Relaxed structures: Im-3m W(100) on P6322 CaTa4O11(10-12)

10 cells of W(100) on 1 of CaTa4O11(10-12), with [001] along [1-210]; the film is strained by +3.3% and −1.8% in the plane and −0.3% along its normal. The learned potential PET-MAD placed the film on the substrate, for up to three pairs of terminations. DFT then relaxed up to 6 Å on each side of the interface, with the rest of the substrate held and the rest of the film rigid, and the same atoms of each slab alone.

The interface (10 Ca, 110 O, 40 Ta and 80 W atoms), relaxed in r2SCAN+rVV10:
240
Lattice="6.2024 0 0 0 16.3126 0 0 0 44.8" pbc="T T F"
O 3.516 1.743 6.527
O 0.604 1.576 6.75
O 2.388 9.675 6.678
O 5.702 9.677 6.662
O 0.894 11.97 6.673
O 2.381 3.977 7.012
O 1.583 6.738 6.952
O 1.928 14.846 7.079
Ta 5.046 0.982 7.207
Ta 4.06 9.016 7.186
O 4.284 7.166 7.348
O 4.721 15.504 7.489
Ta 2.886 5.687 7.609
Ca 6.179 13.731 7.641
Ta 0.974 10.565 7.745
Ta 2.033 2.237 7.881
O 4.725 4.848 8.311
O 3.994 13.25 8.576
Ta 2.896 14.903 8.579
O 2.449 0.59 8.822
Ca 0.071 6.828 8.798
O 4.057 9.754 8.804
O 5.035 1.662 8.851
O 6.005 11.686 9.047
O 0.775 3.159 9.089
O 2.207 11.355 9.133
O 2.138 5.796 9.31
O 1.393 14.003 9.43
O 3.098 3.086 9.517
O 0.515 9.088 9.456
Ta 5.05 3.528 9.643
Ta 4.119 11.598 9.67
O 0.016 4.862 10.531
O 3.631 15.093 10.644
Ta 1.983 4.362 10.715
Ta 1.06 12.549 10.692
O 3.882 4.76 11.113
O 5.597 7.312 11.069
O 4.656 10.334 11.075
O 3.064 12.353 11.128
O 5.41 12.976 11.086
O 5.121 2.338 11.232
Ca 3.156 0.916 11.428
Ta 0.02 9.185 11.354
O 1 10.888 11.656
O 1.594 2.924 11.876
O 1.565 5.7 12.138
Ta 5.332 5.7 12.138
O 1.536 13.857 12.138
Ta 3.971 13.857 12.138
O 1.594 8.476 12.401
O 1 0.513 12.621
Ta 0 2.212 12.812
Ca 3.101 10.368 12.812
O 3.869 6.576 13.139
O 5.434 14.733 13.139
O 5.609 4.066 13.18
O 5.202 9.153 13.174
O 3.101 15.358 13.204
O 4.609 1.19 13.394
Ta 1.986 6.973 13.592
O 3.694 12.607 13.621
Ta 1.115 15.129 13.592
O 0 6.558 13.768
O 3.101 8.381 14.551
O 0.593 2.331 14.698
Ta 5.087 7.965 14.726
Ta 4.217 16.122 14.726
O 1.508 13.749 14.925
O 2.101 5.785 15.145
O 2.508 10.873 15.139
O 0 15.893 15.115
O 2.333 0.206 15.18
O 0.768 8.362 15.18
Ca 0 4.57 15.507
Ta 3.101 12.726 15.507
O 4.102 14.425 15.698
O 4.695 6.462 15.918
Ta 0.87 1.081 16.18
O 4.637 1.081 16.18
Ta 2.231 9.238 16.18
O 4.667 9.238 16.18
O 4.695 12.014 16.443
O 4.102 4.05 16.663
Ta 3.101 5.749 16.854
Ca 0 13.906 16.854
O 2.333 1.957 17.181
O 0 2.583 17.246
O 2.508 7.603 17.222
O 0.768 10.114 17.181
O 2.101 12.691 17.216
O 1.508 4.727 17.436
Ta 4.217 2.354 17.634
Ta 5.087 10.51 17.634
O 0.593 16.145 17.663
O 3.101 10.095 17.81
O 0 11.918 18.593
O 3.694 5.868 18.74
Ta 1.115 3.347 18.769
Ta 1.986 11.503 18.769
O 4.609 0.973 18.967
O 3.101 3.118 19.157
O 5.434 3.743 19.222
O 5.202 9.322 19.187
O 3.869 11.899 19.222
O 5.609 14.41 19.181
Ca 3.101 8.107 19.549
Ta 0 16.264 19.549
O 1 1.65 19.74
O 1.594 9.999 19.96
O 1.536 4.619 20.223
Ta 3.971 4.619 20.223
O 1.565 12.775 20.223
Ta 5.332 12.775 20.223
O 1.594 15.551 20.485
O 1.002 7.595 20.638
Ca 3.09 1.143 20.939
Ta 0.01 9.309 20.875
O 5.451 5.512 21.236
O 3.11 6.149 21.209
O 4.649 8.229 21.278
O 5.575 11.126 21.272
O 3.852 13.637 21.275
O 5.176 16.15 21.268
Ta 1.133 5.961 21.642
O 3.671 3.413 21.745
Ta 1.935 14.026 21.717
O 6.167 13.563 21.869
O 3.026 15.447 22.64
Ta 4.232 6.983 22.703
O 0.759 9.473 22.756
Ta 4.987 14.904 22.787
O 1.486 4.54 23.04
O 2.284 7.242 23.093
O 0.016 6.795 23.183
O 1.97 12.843 23.282
O 0.716 15.353 23.277
O 2.438 1.713 23.378
Ta 3.063 3.612 23.65
Ca 6.151 11.656 23.597
O 4.088 5.319 23.709
O 4.452 8.521 23.786
O 4.506 13.345 24.006
Ta 1.052 8.275 24.24
O 4.605 16.167 24.199
Ta 2.172 16.265 24.3
O 4.933 3.005 24.396
Ca 6.133 5.004 24.703
Ta 2.92 12.702 25.064
Ta 5.018 1.372 25.326
O 0.215 9.908 25.3
O 3.583 10.877 25.268
O 0.634 0.569 25.442
O 2.628 14.732 25.442
O 2.54 3.967 25.518
O 6.059 7.387 25.543
O 2.539 8.227 25.488
O 3.113 1.083 25.708
Ta 4.525 9.036 25.687
O 0.891 12.453 25.732
W 0.337 10.754 27.192
W 0.264 13.548 27.336
W 3.148 4.186 27.376
W 3.302 10.837 27.425
W 3.261 14.089 27.422
W 0.228 0.974 27.501
W 0.001 7.375 27.519
W 3.09 7.624 27.455
W 3.262 0.807 27.643
W 6.154 3.918 27.585
W 1.631 5.774 28.9
W 4.714 5.8 28.909
W 1.639 9.128 28.919
W 4.751 9.091 28.895
W 4.836 12.315 28.909
W 4.847 15.561 28.946
W 1.696 2.549 28.985
W 4.731 2.5 29.017
W 1.753 12.337 29
W 1.699 15.536 28.979
W 3.206 7.426 30.53
W 0.133 10.694 30.518
W 0.155 13.928 30.543
W 0.138 0.883 30.591
W 3.232 0.874 30.615
W 0.103 4.181 30.562
W 3.202 4.184 30.577
W 0.105 7.434 30.553
W 3.248 10.685 30.555
W 3.264 13.951 30.557
W 1.679 2.542 32.107
W 4.782 2.532 32.108
W 1.667 5.81 32.088
W 4.765 5.805 32.084
W 1.676 9.058 32.088
W 4.776 9.057 32.083
W 1.688 12.31 32.107
W 4.795 12.312 32.094
W 1.689 15.565 32.113
W 4.795 15.563 32.103
W 0.129 0.9 33.691
W 3.23 0.9 33.691
W 0.129 4.162 33.691
W 3.23 4.162 33.691
W 0.129 7.425 33.691
W 3.23 7.425 33.691
W 0.129 10.688 33.691
W 3.23 10.688 33.691
W 0.129 13.95 33.691
W 3.23 13.95 33.691
W 1.68 2.531 35.225
W 4.781 2.531 35.225
W 1.68 5.794 35.225
W 4.781 5.794 35.225
W 1.68 9.056 35.225
W 4.781 9.056 35.225
W 1.68 12.319 35.225
W 4.781 12.319 35.225
W 1.68 15.582 35.225
W 4.781 15.582 35.225
W 0.132 0.901 36.873
W 3.233 0.901 36.873
W 0.132 4.163 36.873
W 3.233 4.163 36.873
W 0.132 7.426 36.873
W 3.233 7.426 36.873
W 0.132 10.688 36.873
W 3.233 10.688 36.873
W 0.132 13.951 36.873
W 3.233 13.951 36.873
W 1.687 2.531 38.249
W 4.789 2.531 38.249
W 1.687 5.793 38.249
W 4.789 5.793 38.249
W 1.687 9.056 38.249
W 4.789 9.056 38.249
W 1.687 12.319 38.249
W 4.789 12.319 38.249
W 1.687 15.581 38.249
W 4.789 15.581 38.249

The slab of P6322 CaTa4O11(10-12) alone (10 Ca, 110 O and 40 Ta atoms), relaxed in r2SCAN+rVV10:
160
Lattice="6.2024 0 0 0 16.3126 0 0 0 33.6" pbc="T T F"
O 3.516 1.743 7.146
O 2.388 9.675 7.297
O 5.702 9.677 7.281
O 0.894 11.97 7.293
O 0.604 1.576 7.369
O 2.381 3.977 7.631
O 1.583 6.738 7.572
O 1.928 14.846 7.698
Ta 5.046 0.982 7.826
Ta 4.06 9.016 7.805
O 4.284 7.166 7.967
O 4.721 15.504 8.108
Ta 2.886 5.687 8.229
Ca 6.179 13.731 8.26
Ta 0.974 10.565 8.364
Ta 2.033 2.237 8.5
O 4.725 4.848 8.93
O 3.994 13.25 9.195
Ta 2.896 14.903 9.198
O 2.449 0.59 9.441
Ca 0.071 6.828 9.417
O 4.057 9.754 9.423
O 5.035 1.662 9.47
O 0.775 3.159 9.708
O 6.005 11.686 9.666
O 2.207 11.355 9.752
O 2.138 5.796 9.929
O 1.393 14.003 10.049
O 3.098 3.086 10.136
O 0.515 9.088 10.075
Ta 5.05 3.528 10.262
Ta 4.119 11.598 10.289
O 0.016 4.862 11.15
Ta 1.983 4.362 11.334
Ta 1.06 12.549 11.311
O 3.631 15.093 11.263
O 3.882 4.76 11.732
O 5.597 7.312 11.688
O 4.656 10.334 11.694
O 3.064 12.353 11.747
O 5.41 12.976 11.705
O 5.121 2.338 11.851
Ca 3.156 0.916 12.047
Ta 0.02 9.185 11.973
O 1 10.888 12.275
O 1.594 2.924 12.495
O 1.565 5.7 12.757
Ta 5.332 5.7 12.757
O 1.536 13.857 12.757
Ta 3.971 13.857 12.757
O 1.594 8.476 13.02
O 1 0.513 13.24
Ta 0 2.212 13.431
Ca 3.101 10.368 13.431
O 5.609 4.066 13.799
O 3.869 6.576 13.758
O 5.202 9.153 13.793
O 5.434 14.733 13.758
O 3.101 15.358 13.823
O 4.609 1.19 14.013
Ta 1.986 6.973 14.211
O 3.694 12.607 14.24
Ta 1.115 15.129 14.211
O 0 6.558 14.386
O 3.101 8.381 15.17
O 0.593 2.331 15.317
Ta 5.087 7.965 15.346
Ta 4.217 16.122 15.346
O 1.508 13.749 15.544
O 0 15.893 15.734
O 2.333 0.206 15.799
O 2.101 5.785 15.764
O 0.768 8.362 15.799
O 2.508 10.873 15.758
Ca 0 4.57 16.126
Ta 3.101 12.726 16.126
O 4.102 14.425 16.317
O 4.695 6.462 16.537
Ta 0.87 1.081 16.799
O 4.637 1.081 16.799
Ta 2.231 9.238 16.799
O 4.667 9.238 16.799
O 4.695 12.014 17.062
O 4.102 4.05 17.282
Ta 3.101 5.749 17.473
Ca 0 13.906 17.473
O 2.333 1.957 17.8
O 2.508 7.603 17.841
O 0.768 10.114 17.8
O 2.101 12.691 17.835
O 0 2.583 17.865
O 1.508 4.727 18.055
Ta 4.217 2.354 18.253
Ta 5.087 10.51 18.253
O 0.593 16.145 18.282
O 3.101 10.095 18.429
O 0 11.918 19.213
Ta 1.115 3.347 19.388
O 3.694 5.868 19.359
Ta 1.986 11.503 19.388
O 4.609 0.973 19.586
O 3.101 3.118 19.776
O 5.434 3.743 19.841
O 5.202 9.322 19.806
O 3.869 11.899 19.841
O 5.609 14.41 19.8
Ca 3.101 8.107 20.168
Ta 0 16.264 20.168
O 1 1.65 20.359
O 1.594 9.999 20.579
O 1.536 4.619 20.842
Ta 3.971 4.619 20.842
O 1.565 12.775 20.842
Ta 5.332 12.775 20.842
O 1.594 15.551 21.104
O 1.029 7.599 21.338
Ca 3.156 1.246 21.543
Ta 0.028 9.289 21.616
O 5.134 16.136 21.756
O 5.408 5.51 21.898
O 3.068 6.122 21.856
O 4.67 8.132 21.909
O 5.591 11.157 21.909
O 3.889 13.727 21.874
O 3.63 3.392 22.342
Ta 1.064 5.933 22.301
Ta 1.979 14.12 22.269
O 0.018 13.593 22.463
Ta 4.126 6.876 23.305
Ta 5.054 14.949 23.336
O 1.4 4.469 23.547
O 0.526 9.384 23.517
O 3.104 15.407 23.458
O 2.166 12.678 23.672
O 2.207 7.121 23.835
O 6.018 6.773 23.93
O 0.794 15.303 23.859
O 5.06 0.504 24.125
O 2.46 1.571 24.161
O 4.057 8.722 24.168
Ca 0.089 11.653 24.165
Ta 2.904 3.566 24.404
O 3.988 5.231 24.414
O 4.733 13.659 24.695
Ta 2.047 16.224 25.098
Ta 0.984 7.898 25.242
Ca 6.179 4.737 25.349
Ta 2.904 12.777 25.372
O 4.716 2.955 25.461
O 4.312 11.297 25.571
Ta 5.06 1.168 25.773
Ta 4.064 9.452 25.788
O 1.924 3.616 25.9
O 1.617 11.704 26.028
O 2.354 14.478 25.96
O 0.615 0.556 26.22
O 0.904 6.487 26.304
O 2.4 8.766 26.296
O 5.699 8.771 26.308
O 3.531 0.383 26.43

The strained slab of Im-3m W(100) alone (80 W atoms), relaxed in r2SCAN+rVV10:
80
Lattice="6.2024 0 0 0 16.3126 0 0 0 24" pbc="T T F"
W 3.108 0.688 6.63
W 0.275 1.172 6.631
W 0.039 3.96 6.643
W 3.367 7.694 6.643
W 3.097 10.488 6.633
W 0.273 10.969 6.629
W 6.197 13.74 6.629
W 3.386 14.228 6.629
W 3.275 4.325 6.661
W 0.082 7.345 6.66
W 1.73 2.603 8.087
W 4.761 2.557 8.094
W 1.687 5.831 8.05
W 4.789 5.828 8.068
W 1.649 9.053 8.086
W 4.82 9.108 8.099
W 4.757 12.326 8.096
W 1.717 12.377 8.097
W 1.661 15.594 8.097
W 4.823 15.646 8.095
W 3.238 0.916 9.681
W 0.146 0.955 9.685
W 0.136 4.197 9.672
W 3.24 4.215 9.709
W 0.135 7.445 9.709
W 3.24 7.462 9.672
W 0.14 10.743 9.681
W 3.231 10.705 9.686
W 0.133 13.968 9.682
W 3.246 14.004 9.681
W 1.693 2.571 11.231
W 4.791 2.568 11.236
W 1.688 5.83 11.235
W 4.789 5.83 11.23
W 1.684 9.089 11.232
W 4.788 9.091 11.237
W 1.687 12.353 11.239
W 4.787 12.356 11.238
W 1.69 15.619 11.239
W 4.793 15.617 11.238
W 0.138 0.936 12.826
W 3.239 0.936 12.826
W 0.138 4.199 12.826
W 3.239 4.199 12.826
W 0.138 7.461 12.826
W 3.239 7.461 12.826
W 0.138 10.724 12.826
W 3.239 10.724 12.826
W 0.138 13.986 12.826
W 3.239 13.986 12.826
W 1.689 2.568 14.36
W 4.79 2.568 14.36
W 1.689 5.83 14.36
W 4.79 5.83 14.36
W 1.689 9.093 14.36
W 4.79 9.093 14.36
W 1.689 12.355 14.36
W 4.79 12.355 14.36
W 1.689 15.618 14.36
W 4.79 15.618 14.36
W 0.14 0.937 16.008
W 3.241 0.937 16.008
W 0.14 4.199 16.008
W 3.241 4.199 16.008
W 0.14 7.462 16.008
W 3.241 7.462 16.008
W 0.14 10.724 16.008
W 3.241 10.724 16.008
W 0.14 13.987 16.008
W 3.241 13.987 16.008
W 1.696 2.567 17.385
W 4.797 2.567 17.385
W 1.696 5.83 17.385
W 4.797 5.83 17.385
W 1.696 9.092 17.385
W 4.797 9.092 17.385
W 1.696 12.355 17.385
W 4.797 12.355 17.385
W 1.696 15.617 17.385
W 4.797 15.617 17.385
